Relaxed structures: Be3ZnTe4

In Be3ZnTe4, one Te atom in 32 was replaced by S, As or Sb. All runs used one cell of 64 atoms, in which the atoms and the lattice relaxed.

Be3ZnTe4 (P-43m), relaxed in r2SCAN0 (VASP):
{"group": "P-43m", "cell": {"a": 5.75}, "sites": [["Be", "3c", 0, 0.5, 0.5], ["Te", "4e", 0.2599, 0.2599, 0.7401], ["Zn", "1a", 0, 0, 0]]}

S substituting for Te in Be3ZnTe4 (P-43m), 1 in 32, relaxed in r2SCAN (our DFT code):
{"group": "R3m", "cell": {"a": 16.267, "c": 19.932}, "sites": [["Be", "9b", 0.0748, 0.1497, 0.1633], ["Be", "9b", 0.0834, 0.1667, 0.6664], ["Be", "9b", 0.1656, 0.0828, 0.834], ["Be", "9b", 0.1664, 0.0832, 0.3332], ["Be", "18c", 0.0831, 0.4147, 0.1667], ["Be", "18c", 0.084, 0.4172, 0.667], ["S", "3a", 0, 0, 0.1312], ["Te", "3a", 0, 0, 0.6296], ["Te", "9b", 0.0001, 0.5, 0.6298], ["Te", "9b", 0.079, 0.158, 0.288], ["Te", "9b", 0.0801, 0.1602, 0.79], ["Te", "9b", 0.1667, 0.3334, 0.4631], ["Te", "9b", 0.1705, 0.0853, 0.9586], ["Te", "9b", 0.1736, 0.0868, 0.4566], ["Te", "18c", 0.0063, 0.2491, 0.1234], ["Te", "18c", 0.0065, 0.2537, 0.6233], ["Zn", "3a", 0, 0, 0.0111], ["Zn", "3a", 0, 0, 0.4998], ["Zn", "9b", 0.0002, 0.5001, 0.4999], ["Zn", "9b", 0.0015, 0.5007, 0.9991]]}

S substituting for Te in Be3ZnTe4 (P-43m), 1 in 32, relaxed in PBEsol (our DFT code):
{"group": "R3m", "cell": {"a": 16.122, "c": 19.754}, "sites": [["Be", "9b", 0.0748, 0.1495, 0.1632], ["Be", "9b", 0.0834, 0.1667, 0.6664], ["Be", "9b", 0.1656, 0.0828, 0.8341], ["Be", "9b", 0.1664, 0.0832, 0.3332], ["Be", "18c", 0.083, 0.4146, 0.1666], ["Be", "18c", 0.084, 0.4171, 0.667], ["S", "3a", 0, 0, 0.1313], ["Te", "3a", 0, 0, 0.6299], ["Te", "9b", 0.0001, 0.5, 0.6301], ["Te", "9b", 0.0788, 0.1577, 0.2879], ["Te", "9b", 0.0799, 0.1598, 0.7899], ["Te", "9b", 0.1667, 0.3334, 0.4634], ["Te", "9b", 0.1707, 0.0853, 0.9586], ["Te", "9b", 0.1739, 0.087, 0.4565], ["Te", "18c", 0.0067, 0.2492, 0.1233], ["Te", "18c", 0.0068, 0.2539, 0.6233], ["Zn", "3a", 0, 0, 0.0115], ["Zn", "3a", 0, 0, 0.4997], ["Zn", "9b", 0.0002, 0.5001, 0.4999], ["Zn", "9b", 0.0015, 0.5007, 0.9991]]}

S substituting for Te in Be3ZnTe4 (P-43m), 1 in 32, relaxed in HSE06 (VASP):
{"group": "R3m", "cell": {"a": 16.225, "c": 19.884}, "sites": [["Be", "9b", 0.0749, 0.1498, 0.1634], ["Be", "9b", 0.0834, 0.1667, 0.6664], ["Be", "9b", 0.1656, 0.0828, 0.834], ["Be", "9b", 0.1664, 0.0832, 0.3332], ["Be", "18c", 0.083, 0.4147, 0.1667], ["Be", "18c", 0.084, 0.4172, 0.6669], ["S", "3a", 0, 0, 0.1318], ["Te", "3a", 0, 0, 0.6301], ["Te", "9b", 0.0001, 0.5001, 0.6303], ["Te", "9b", 0.0787, 0.1573, 0.2879], ["Te", "9b", 0.0797, 0.1595, 0.7898], ["Te", "9b", 0.1667, 0.3335, 0.4636], ["Te", "9b", 0.1711, 0.0856, 0.9584], ["Te", "9b", 0.1743, 0.0871, 0.4564], ["Te", "18c", 0.0069, 0.2494, 0.1232], ["Te", "18c", 0.0071, 0.2541, 0.6232], ["Zn", "3a", 0, 0, 0.0112], ["Zn", "3a", 0, 0, 0.4997], ["Zn", "9b", 0.0002, 0.5001, 0.4999], ["Zn", "9b", 0.0014, 0.5007, 0.9991]]}

S substituting for Te in Be3ZnTe4 (P-43m), 1 in 32, relaxed in r2SCAN0 (VASP):
{"group": "R3m", "cell": {"a": 16.197, "c": 19.839}, "sites": [["Be", "9b", 0.0749, 0.1498, 0.1635], ["Be", "9b", 0.0833, 0.1665, 0.6663], ["Be", "9b", 0.1657, 0.0828, 0.8342], ["Be", "9b", 0.1666, 0.0833, 0.3332], ["Be", "18c", 0.0829, 0.4147, 0.1667], ["Be", "18c", 0.084, 0.4172, 0.6671], ["S", "3a", 0, 0, 0.1315], ["Te", "3a", 0, 0, 0.6293], ["Te", "9b", 0.0002, 0.5001, 0.6299], ["Te", "9b", 0.0788, 0.1576, 0.288], ["Te", "9b", 0.0798, 0.1596, 0.7898], ["Te", "9b", 0.1667, 0.3335, 0.4632], ["Te", "9b", 0.1706, 0.0853, 0.9587], ["Te", "9b", 0.1741, 0.087, 0.4565], ["Te", "18c", 0.0064, 0.2492, 0.1234], ["Te", "18c", 0.0067, 0.2538, 0.6234], ["Zn", "3a", 0, 0, 0.0115], ["Zn", "3a", 0, 0, 0.4989], ["Zn", "9b", 0.0008, 0.5004, 0.4997], ["Zn", "9b", 0.0019, 0.501, 0.9988]]}

As substituting for Te in Be3ZnTe4 (P-43m), 1 in 32, relaxed in r2SCAN (our DFT code):
{"group": "R3m", "cell": {"a": 16.286, "c": 19.947}, "sites": [["As", "3a", 0, 0, 0.1331], ["Be", "9b", 0.0765, 0.153, 0.1633], ["Be", "9b", 0.0835, 0.167, 0.6664], ["Be", "9b", 0.1659, 0.083, 0.8341], ["Be", "9b", 0.166, 0.083, 0.333], ["Be", "18c", 0.0827, 0.4151, 0.1663], ["Be", "18c", 0.0844, 0.4173, 0.6668], ["Te", "3a", 0, 0, 0.6297], ["Te", "9b", 0.0001, 0.5, 0.6296], ["Te", "9b", 0.0796, 0.1591, 0.289], ["Te", "9b", 0.0801, 0.1603, 0.79], ["Te", "9b", 0.1668, 0.3336, 0.4633], ["Te", "9b", 0.1703, 0.0851, 0.9578], ["Te", "9b", 0.1735, 0.0867, 0.4567], ["Te", "18c", 0.0064, 0.2535, 0.6232], ["Te", "18c", 0.0067, 0.2513, 0.1233], ["Zn", "3a", 0, 0, 0.0134], ["Zn", "3a", 0, 0, 0.4996], ["Zn", "9b", 0.0013, 0.5006, 0.9996], ["Zn", "9b", 0.167, 0.3341, 0.8328]]}

As substituting for Te in Be3ZnTe4 (P-43m), 1 in 32, relaxed in PBEsol (our DFT code):
{"group": "R3m", "cell": {"a": 16.141, "c": 19.767}, "sites": [["As", "3a", 0, 0, 0.1337], ["Be", "9b", 0.077, 0.1539, 0.1635], ["Be", "9b", 0.0835, 0.167, 0.6664], ["Be", "9b", 0.1659, 0.083, 0.8341], ["Be", "9b", 0.1661, 0.0831, 0.3329], ["Be", "18c", 0.0827, 0.4152, 0.1663], ["Be", "18c", 0.0844, 0.4173, 0.6667], ["Te", "3a", 0, 0, 0.6299], ["Te", "9b", 0.0001, 0.5, 0.6298], ["Te", "9b", 0.0795, 0.1589, 0.2887], ["Te", "9b", 0.08, 0.16, 0.7899], ["Te", "9b", 0.1668, 0.3336, 0.4635], ["Te", "9b", 0.1703, 0.0851, 0.9577], ["Te", "9b", 0.1738, 0.0869, 0.4565], ["Te", "18c", 0.0067, 0.2537, 0.6232], ["Te", "18c", 0.0071, 0.2515, 0.1232], ["Zn", "3a", 0, 0, 0.0136], ["Zn", "3a", 0, 0, 0.4995], ["Zn", "9b", 0.0012, 0.5006, 0.9996], ["Zn", "9b", 0.1671, 0.3341, 0.8328]]}

As substituting for Te in Be3ZnTe4 (P-43m), 1 in 32, relaxed in HSE06 (VASP):
{"group": "R3m", "cell": {"a": 16.244, "c": 19.9}, "sites": [["As", "3a", 0, 0, 0.1339], ["Be", "9b", 0.0768, 0.1536, 0.1634], ["Be", "9b", 0.0835, 0.167, 0.6664], ["Be", "9b", 0.1659, 0.0829, 0.834], ["Be", "9b", 0.1661, 0.083, 0.333], ["Be", "18c", 0.0827, 0.4152, 0.1663], ["Be", "18c", 0.0843, 0.4173, 0.6667], ["Te", "3a", 0, 0, 0.6302], ["Te", "9b", 0.0001, 0.5, 0.6301], ["Te", "9b", 0.0792, 0.1585, 0.2888], ["Te", "9b", 0.0798, 0.1596, 0.7898], ["Te", "9b", 0.1668, 0.3336, 0.4638], ["Te", "9b", 0.171, 0.0855, 0.9576], ["Te", "9b", 0.1742, 0.0871, 0.4565], ["Te", "18c", 0.0071, 0.2538, 0.6231], ["Te", "18c", 0.0074, 0.2517, 0.1231], ["Zn", "3a", 0, 0, 0.0132], ["Zn", "3a", 0, 0, 0.4996], ["Zn", "9b", 0.0012, 0.5006, 0.9996], ["Zn", "9b", 0.167, 0.3341, 0.8329]]}

Sb substituting for Te in Be3ZnTe4 (P-43m), 1 in 32, relaxed in r2SCAN (our DFT code):
{"group": "R3m", "cell": {"a": 16.332, "c": 19.992}, "sites": [["Be", "9b", 0.0824, 0.1649, 0.1654], ["Be", "9b", 0.0834, 0.1668, 0.6667], ["Be", "9b", 0.1664, 0.0832, 0.8335], ["Be", "9b", 0.1664, 0.0832, 0.3331], ["Be", "18c", 0.0002, 0.2503, 0.4998], ["Be", "18c", 0.0836, 0.4169, 0.6667], ["Sb", "3a", 0, 0, 0.1324], ["Te", "3a", 0, 0, 0.6298], ["Te", "9b", 0.0802, 0.1604, 0.7901], ["Te", "9b", 0.0802, 0.1604, 0.29], ["Te", "9b", 0.1667, 0.3334, 0.9629], ["Te", "9b", 0.1668, 0.3335, 0.4633], ["Te", "9b", 0.1724, 0.0862, 0.9568], ["Te", "9b", 0.1731, 0.0865, 0.4567], ["Te", "18c", 0.0063, 0.2531, 0.6233], ["Te", "18c", 0.0067, 0.2538, 0.1233], ["Zn", "3a", 0, 0, 0.0047], ["Zn", "3a", 0, 0, 0.4998], ["Zn", "9b", 0.0002, 0.5001, 0.0001], ["Zn", "9b", 0.1671, 0.3341, 0.833]]}

Sb substituting for Te in Be3ZnTe4 (P-43m), 1 in 32, relaxed in PBEsol (our DFT code):
{"group": "R3m", "cell": {"a": 16.185, "c": 19.812}, "sites": [["Be", "9b", 0.0827, 0.1654, 0.1656], ["Be", "9b", 0.0834, 0.1668, 0.6667], ["Be", "9b", 0.1664, 0.0832, 0.8335], ["Be", "9b", 0.1664, 0.0832, 0.333], ["Be", "18c", 0.0002, 0.2502, 0.4998], ["Be", "18c", 0.0837, 0.4169, 0.6666], ["Sb", "3a", 0, 0, 0.1329], ["Te", "3a", 0, 0, 0.63], ["Te", "9b", 0, 0.5, 0.6298], ["Te", "9b", 0.08, 0.1601, 0.79], ["Te", "9b", 0.0801, 0.1601, 0.2898], ["Te", "9b", 0.1668, 0.3335, 0.4636], ["Te", "9b", 0.1725, 0.0863, 0.9568], ["Te", "9b", 0.1734, 0.0867, 0.4566], ["Te", "18c", 0.0066, 0.2533, 0.6232], ["Te", "18c", 0.0071, 0.254, 0.1232], ["Zn", "3a", 0, 0, 0.0049], ["Zn", "3a", 0, 0, 0.4998], ["Zn", "9b", 0.0002, 0.5001, 0.0001], ["Zn", "9b", 0.1671, 0.3342, 0.833]]}
